Relaxed crystal structures

KLiBeS2 (I-4m2), relaxed in r2SCAN:
{"group": "I-4m2", "cell": {"a": 3.744, "c": 12.98}, "sites": [["K", "2a", 0, 0, 0], ["Li", "2c", 0, 0.5, 0.25], ["Be", "2d", 0, 0.5, 0.75], ["S", "4e", 0, 0, 0.345]]}

Li2Be3SiN4 (P-3m1), relaxed in r2SCAN:
{"group": "P-3m1", "cell": {"a": 5.775, "c": 5.407}, "sites": [["Li", "1a", 0, 0, 0], ["Li", "3e", 0.5, 0, 0], ["Si", "2d", "1/3", "2/3", 0.363], ["Be", "6i", 0.1625, 0.8375, 0.6623], ["N", "2d", "1/3", "2/3", 0.6914], ["N", "6i", 0.167, 0.833, 0.2756]]}

LiBe4AlN4 (P-3m1), relaxed in r2SCAN:
{"group": "P-3m1", "cell": {"a": 2.851, "c": 10.31}, "sites": [["Al", "1a", 0, 0, 0], ["Li", "1b", 0, 0, 0.5], ["N", "2d", "1/3", "2/3", 0.1147], ["N", "2d", "1/3", "2/3", 0.649], ["Be", "2d", "1/3", "2/3", 0.3394], ["Be", "2d", "1/3", "2/3", 0.8119]]}

LiBe4AlN4 (P-3m1), relaxed in r2SCAN:
{"group": "P-3m1", "cell": {"a": 5.733, "c": 9.841}, "sites": [["Al", "1a", 0, 0, 0], ["Li", "3e", 0.5, 0, 0], ["Li", "1b", 0, 0, 0.5], ["Al", "3f", 0.5, 0, 0.5], ["N", "6i", 0.1618, 0.8382, 0.1388], ["N", "2d", "1/3", "2/3", 0.8598], ["N", "6i", 0.8283, 0.1717, 0.3742], ["N", "2d", "1/3", "2/3", 0.3772], ["Be", "6i", 0.1594, 0.8406, 0.3152], ["Be", "2d", "1/3", "2/3", 0.6894], ["Be", "6i", 0.8274, 0.1726, 0.1734], ["Be", "2d", "1/3", "2/3", 0.1613]]}

LiBe4AlN4 (P21/m), relaxed in r2SCAN:
{"group": "P2_1/m", "cell": {"a": 10.162, "b": 2.871, "c": 4.896, "beta": 89.09}, "sites": [["Al", "2e", 0.1474, 0.25, 0.0273], ["Li", "2e", 0.6038, 0.25, -0.0092], ["N", "2e", 0.283, 0.25, 0.2973], ["N", "2e", 0.8024, 0.25, 0.2364], ["N", "2e", 0.0465, 0.75, 0.2662], ["N", "2e", 0.5426, 0.75, 0.2771], ["Be", "2e", 0.3043, 0.25, 0.6526], ["Be", "2e", 0.784, 0.25, 0.605], ["Be", "2e", 0.041, 0.75, 0.6451], ["Be", "2e", 0.5357, 0.75, 0.6371]]}

LiBe4AlN4 (C2/m), relaxed in r2SCAN:
{"group": "C2/m", "cell": {"a": 9.924, "b": 5.738, "c": 9.857, "beta": 90}, "sites": [["Al", "2a", 0, 0, 0], ["Li", "2b", 0, 0.5, 0], ["Li", "4e", 0.25, 0.25, 0], ["Al", "2c", 0, 0, 0.5], ["Li", "2d", 0, 0.5, 0.5], ["Al", "4f", 0.25, 0.25, 0.5], ["N", "4i", 0.1613, 0, 0.1318], ["N", "4i", 0.6663, 0, 0.1489], ["N", "8j", 0.4188, 0.2566, 0.1392], ["N", "4i", 0.8333, 0, 0.3816], ["N", "4i", 0.3281, 0, 0.3689], ["N", "8j", 0.0857, 0.2413, 0.3743], ["Be", "4i", 0.1658, 0, 0.3079], ["Be", "4i", 0.6594, 0, 0.3183], ["Be", "8j", 0.4202, 0.2406, 0.3149], ["Be", "4i", 0.8285, 0, 0.1763], ["Be", "4i", 0.332, 0, 0.161], ["Be", "8j", 0.0861, 0.2555, 0.1738]]}

LiBe4AlN4 (C2/m), relaxed in r2SCAN:
{"group": "C2/m", "cell": {"a": 10.952, "b": 2.89, "c": 4.955, "beta": 117.83}, "sites": [["Al", "2a", 0, 0, 0], ["Li", "2d", 0, 0.5, 0.5], ["N", "4i", 0.1332, 0, 0.452], ["N", "4i", 0.6327, 0, 0.9732], ["Be", "4i", 0.316, 0, 0.6389], ["Be", "4i", 0.8233, 0, 0.1716]]}
